Relaxed point defects in SrN8Hf8C2 (P2/m)

Each is one defect in a periodic cell, named by the atoms that it adds and removes. Nearby atoms may have rearranged, and its site needn't be the most stable one. Unless it was free, the lattice is the bulk crystal's, which may come from another functional.

One interstitial He atom (C4HeHf16N16Sr2), relaxed in r2SCAN with the lattice free:
39
Lattice="7.3844 6.4952 -14.0078 3.7974 -6.4952 14.0648 -1.7935 -9.7428 14.0363" pbc="T T T"
Hf 6.456 4.872 -11.021
Hf 5.519 3.249 -8.293
C 9.243 3.249 -6.985
N 8.313 1.625 -4.317
N 7.306 0.001 -1.993
He 8.346 -1.623 0.034
Sr 5.551 0.001 0.019
Sr 11.142 0.001 0.048
N 0.914 -1.623 1.917
N 3.796 -3.247 2.032
N 6.502 -1.623 1.955
Hf 1.904 -3.246 2.893
Hf 7.495 -3.247 2.921
Hf 4.662 -1.623 3.015
N 2.789 -4.87 4.355
N 0.031 -3.246 4.375
N 5.622 -3.247 4.403
Hf 0.937 -4.87 5.711
Hf 6.528 -4.87 5.74
Hf 3.726 -3.247 5.743
C 4.654 -4.87 7.038
C 10.245 -4.87 7.066
C 7.45 -3.247 7.052
Hf 5.583 -6.494 8.332
Hf 2.781 -4.87 8.335
Hf 8.371 -4.87 8.364
N 3.686 -6.494 9.672
N 9.277 -6.494 9.7
N 6.519 -4.87 9.72
Hf 4.646 -8.118 11.06
Hf 1.813 -6.494 11.154
Hf 7.404 -6.495 11.183
N 5.512 -6.494 12.043
N 2.806 -8.118 12.12
N 8.394 -8.118 12.159
N 2.002 -9.741 16.068
N 0.995 -11.366 18.392
Hf 3.789 -12.99 22.368
Hf 2.852 -14.613 25.096
